Relaxed structures: I4/mmm Sr3Ti2O7(001) on F-43m CdTe(110)

6 cells of Sr3Ti2O7(001) on 3 of CdTe(110), with [010] along [1-1-2]; the film is strained by +2.6% and −3.3% in the plane and +0.4% along its normal. The learned potential PET-MAD placed the film on the substrate, for up to three pairs of terminations. DFT then relaxed up to 6 Å on each side of the interface, with the rest of the substrate held and the rest of the film rigid, and the same atoms of each slab alone.

The interface (30 Cd, 84 O, 36 Sr, 30 Te and 24 Ti atoms), relaxed in r2SCAN+rVV10:
204
Lattice="4.6152 6.5269 0 -9.2304 6.5269 0 0 0 56" pbc="T T F"
Te -4.618 5.041 7.034
Te -0.002 5.041 7.034
Te -4.618 11.568 7.034
Cd -2.311 3.733 7.84
Cd 2.304 3.733 7.84
Cd -2.311 10.26 7.84
Cd -4.616 6.459 9.454
Cd -0.001 6.459 9.454
Cd -4.616 12.986 9.454
Te -6.926 8.105 9.582
Te -2.31 8.105 9.582
Te 2.305 8.106 9.582
Cd -2.308 3.264 11.844
Cd 2.308 3.264 11.844
Te -4.615 4.895 11.844
Te 0 4.895 11.844
Cd -2.308 9.79 11.844
Te -4.615 11.422 11.844
Cd 0 0 14.152
Te -2.308 1.632 14.152
Cd -4.615 6.527 14.152
Cd 0 6.527 14.152
Te -6.923 8.159 14.152
Te -2.308 8.159 14.152
Cd -2.308 3.264 16.459
Cd 2.308 3.264 16.459
Te -4.615 4.895 16.459
Te 0 4.895 16.459
Cd -2.308 9.79 16.459
Te -4.615 11.422 16.459
Cd 0 0 18.767
Te -2.308 1.632 18.767
Cd -4.615 6.527 18.767
Cd 0 6.527 18.767
Te -6.923 8.159 18.767
Te -2.308 8.159 18.767
Cd -2.308 3.264 21.075
Cd 2.308 3.263 21.075
Te -4.615 4.895 21.075
Te 0 4.895 21.075
Cd -2.308 9.79 21.075
Te -4.615 11.422 21.075
Cd 0 0 23.382
Te -2.308 1.632 23.382
Cd -4.615 6.527 23.382
Cd 0 6.527 23.382
Te -6.923 8.159 23.382
Te -2.308 8.159 23.382
Cd 2.219 3.375 25.623
Te -4.564 11.331 25.613
Cd -2.205 3.262 25.684
Te -4.551 4.896 25.675
Cd -2.185 9.729 25.694
Te -0.025 5.043 25.834
Cd -0.058 0.413 27.355
Cd -4.63 7.092 27.361
Te -2.341 1.749 28.031
Te -7.005 8.359 27.984
Te -2.305 8.381 28.095
Cd -0.054 6.55 28.336
O -0.153 6.105 30.424
O 0.524 0.747 30.965
O -2.511 3.192 31.014
Sr 0.238 3.622 31.024
O -5.475 5.21 30.966
Sr -2.785 5.823 31.047
O -3.426 8.502 31.031
O -6.181 10.67 30.997
Sr 2.559 6.804 31.114
Sr -5.878 7.993 31.148
Sr -0.474 9.124 31.101
Sr -3.598 11.208 31.087
O -1.645 7.387 32.692
Ti 0.634 0.898 32.832
O 1.31 5.178 32.773
O 0.996 7.866 32.812
O -0.958 1.937 32.912
O 1.724 2.483 32.851
Ti -2.427 3.113 32.852
O -1.335 4.719 32.91
Ti -5.486 5.275 32.856
O -7.082 6.292 32.92
Ti -3.197 8.532 32.878
O -2.128 10.111 32.887
Ti -6.272 10.689 32.879
O -4.082 4.024 33.02
Ti -0.126 6.345 33.032
O -4.343 6.783 32.957
O -5.174 12.261 32.982
O -4.83 9.497 33.067
O -0.154 6.349 34.845
O 0.613 0.889 34.893
O -2.454 3.035 34.904
Sr 0.247 3.536 34.882
O 2.827 4.157 34.897
O -5.562 5.222 34.91
Sr -2.902 5.758 34.908
Sr 2.617 6.902 34.898
Sr -5.928 7.946 34.893
O -3.152 8.431 34.89
Sr -0.53 9.117 34.906
Sr -3.593 11.239 34.88
O -0.925 1.964 36.842
O 1.768 2.509 36.842
O -4.002 4.139 36.842
O -1.308 4.685 36.842
O 1.383 5.227 36.842
O 4.076 5.773 36.842
O -7.079 6.315 36.842
O -4.385 6.86 36.842
O -1.694 7.403 36.842
O 0.999 7.948 36.842
O -4.771 9.578 36.842
O -2.078 10.124 36.842
Ti 0.615 0.879 36.871
Ti -2.462 3.054 36.871
Ti 2.923 4.142 36.871
Ti -5.539 5.23 36.871
Ti -0.154 6.318 36.871
Ti -3.231 8.494 36.871
Sr 0.23 3.599 38.653
Sr -2.847 5.775 38.653
Sr 2.538 6.863 38.653
Sr -5.923 7.95 38.653
Sr -0.539 9.038 38.653
Sr -3.616 11.214 38.653
O 0.615 0.878 38.836
O -2.462 3.053 38.836
O 2.922 4.141 38.836
O -5.539 5.229 38.836
O -0.155 6.317 38.836
O -3.232 8.492 38.836
O 0.231 3.594 41.136
O -2.846 5.77 41.136
O 2.538 6.858 41.136
O -5.923 7.945 41.136
O -0.539 9.033 41.136
O -3.616 11.209 41.136
Sr 0.615 0.88 41.319
Sr -2.462 3.055 41.319
Sr 2.922 4.143 41.319
Sr -5.539 5.231 41.319
Sr -0.154 6.319 41.319
Sr -3.231 8.495 41.319
O -0.924 1.965 43.131
O 1.768 2.507 43.129
Ti 0.231 3.597 43.101
O -4.001 4.141 43.131
O -1.309 4.683 43.129
O 1.384 5.228 43.131
Ti -2.846 5.773 43.101
O 4.076 5.771 43.129
O -7.078 6.316 43.131
O -4.385 6.859 43.129
Ti 2.538 6.861 43.101
O -1.693 7.404 43.131
Ti -5.923 7.949 43.101
O 0.999 7.946 43.129
Ti -0.538 9.036 43.101
O -4.77 9.58 43.131
O -2.078 10.122 43.129
Ti -3.615 11.212 43.101
Sr 0.621 0.883 45.059
Sr -2.456 3.059 45.059
O 0.229 3.593 45.074
Sr 2.928 4.147 45.059
Sr -5.533 5.235 45.059
O -2.848 5.769 45.074
Sr -0.149 6.322 45.059
O 2.537 6.857 45.074
O -5.924 7.944 45.074
Sr -3.225 8.498 45.059
O -0.54 9.032 45.074
O -3.617 11.208 45.074
O 1.76 2.491 47.034
O -1.317 4.667 47.034
O 4.067 5.754 47.034
O -4.394 6.842 47.034
O 0.99 7.93 47.034
O -2.086 10.106 47.034
O -0.928 1.954 47.054
Ti 0.244 3.611 47.085
O -4.005 4.129 47.054
O 1.38 5.217 47.054
Ti -2.833 5.787 47.085
O -7.082 6.305 47.054
Ti 2.551 6.875 47.085
O -1.697 7.393 47.054
Ti -5.91 7.962 47.085
Ti -0.526 9.05 47.085
O -4.774 9.568 47.054
Ti -3.602 11.226 47.085
Sr 0.625 0.887 48.801
Sr -2.452 3.063 48.801
Sr 2.933 4.151 48.801
Sr -5.529 5.239 48.801
Sr -0.144 6.326 48.801
Sr -3.221 8.502 48.801
O 0.228 3.587 48.998
O -2.849 5.763 48.998
O 2.535 6.851 48.998
O -5.926 7.939 48.998
O -0.542 9.026 48.998
O -3.618 11.202 48.998

The strained slab of I4/mmm Sr3Ti2O7(001) alone (84 O, 36 Sr and 24 Ti atoms), relaxed in r2SCAN+rVV10:
144
Lattice="4.6152 6.5269 0 -9.2304 6.5269 0 0 0 32" pbc="T T F"
O 0.601 0.861 6.982
O -2.475 3.038 6.982
O 2.91 4.126 6.982
O -5.551 5.213 6.982
O -0.169 6.299 6.982
O -3.244 8.476 6.982
Sr 0.261 3.646 7.173
Sr -2.815 5.822 7.173
Sr 2.57 6.909 7.173
Sr -5.894 7.994 7.174
Sr -0.508 9.086 7.173
Sr -3.586 11.261 7.173
Ti 0.649 0.931 8.902
O -0.961 1.916 8.95
O 1.747 2.488 8.933
Ti -2.427 3.107 8.902
Ti 2.957 4.194 8.901
O -1.328 4.661 8.934
O 1.349 5.183 8.95
Ti -5.503 5.282 8.902
O 4.06 5.747 8.934
O -7.11 6.273 8.949
Ti -0.119 6.371 8.901
O -4.401 6.835 8.934
O 0.98 7.924 8.932
Ti -3.197 8.546 8.901
O -4.808 9.529 8.95
O -2.1 10.103 8.933
O -4.038 4.091 8.95
O -1.728 7.359 8.95
O 0.612 0.876 10.907
O -2.465 3.051 10.907
Sr 0.248 3.626 10.923
O 2.919 4.139 10.907
O -5.543 5.227 10.907
Sr -2.829 5.802 10.923
O -0.158 6.314 10.907
Sr 2.555 6.888 10.923
Sr -5.906 7.976 10.923
O -3.235 8.491 10.907
Sr -0.522 9.065 10.923
Sr -3.599 11.239 10.923
Ti 0.619 0.887 12.886
O -0.921 1.972 12.857
O 1.772 2.517 12.857
Ti -2.458 3.062 12.886
O -3.998 4.147 12.857
Ti 2.927 4.15 12.886
O -1.304 4.693 12.857
Ti -5.535 5.238 12.886
O 1.387 5.235 12.857
O 4.08 5.781 12.857
O -7.074 6.323 12.857
Ti -0.15 6.326 12.886
O -4.381 6.869 12.857
O -1.69 7.411 12.857
O 1.003 7.956 12.857
Ti -3.227 8.502 12.886
O -4.767 9.586 12.857
O -2.074 10.132 12.857
Sr 0.234 3.607 14.668
Sr -2.842 5.783 14.668
Sr 2.542 6.871 14.668
Sr -5.919 7.958 14.668
Sr -0.535 9.046 14.668
Sr -3.612 11.222 14.668
O 0.619 0.886 14.851
O -2.458 3.061 14.851
O 2.926 4.149 14.851
O -5.535 5.237 14.851
O -0.151 6.325 14.851
O -3.227 8.501 14.851
O 0.235 3.602 17.151
O -2.842 5.778 17.151
O 2.542 6.866 17.151
O -5.919 7.954 17.151
O -0.535 9.041 17.151
O -3.611 11.217 17.151
Sr 0.619 0.888 17.334
Sr -2.458 3.063 17.334
Sr 2.926 4.151 17.334
Sr -5.535 5.239 17.334
Sr -0.15 6.327 17.334
Sr -3.227 8.503 17.334
O -0.92 1.973 19.146
O 1.772 2.515 19.144
Ti 0.235 3.605 19.116
O -3.997 4.149 19.146
O -1.304 4.691 19.144
O 1.388 5.236 19.146
Ti -2.842 5.781 19.116
O 4.08 5.779 19.144
O -7.074 6.324 19.146
O -4.381 6.867 19.144
Ti 2.542 6.869 19.116
O -1.689 7.412 19.146
Ti -5.919 7.957 19.116
O 1.003 7.955 19.144
Ti -0.534 9.044 19.116
O -4.766 9.588 19.146
O -2.074 10.13 19.144
Ti -3.611 11.22 19.116
Sr 0.625 0.891 21.074
Sr -2.452 3.067 21.074
O 0.233 3.601 21.089
Sr 2.932 4.155 21.074
Sr -5.529 5.243 21.074
O -2.843 5.777 21.089
Sr -0.144 6.331 21.074
O 2.541 6.865 21.089
O -5.92 7.953 21.089
Sr -3.221 8.506 21.074
O -0.536 9.04 21.089
O -3.613 11.216 21.089
O 1.764 2.499 23.049
O -1.313 4.675 23.049
O 4.071 5.763 23.049
O -4.39 6.85 23.049
O 0.994 7.938 23.049
O -2.082 10.114 23.049
O -0.924 1.962 23.069
Ti 0.248 3.619 23.101
O -4.001 4.137 23.069
O 1.384 5.225 23.069
Ti -2.829 5.795 23.101
O -7.077 6.313 23.069
Ti 2.555 6.883 23.101
O -1.693 7.401 23.069
Ti -5.906 7.97 23.101
Ti -0.521 9.058 23.101
O -4.77 9.576 23.069
Ti -3.598 11.234 23.101
Sr 0.629 0.895 24.816
Sr -2.448 3.071 24.816
Sr 2.937 4.159 24.816
Sr -5.524 5.247 24.816
Sr -0.14 6.334 24.816
Sr -3.217 8.51 24.816
O 0.232 3.595 25.013
O -2.845 5.771 25.013
O 2.539 6.859 25.013
O -5.922 7.947 25.013
O -0.538 9.035 25.013
O -3.614 11.21 25.013
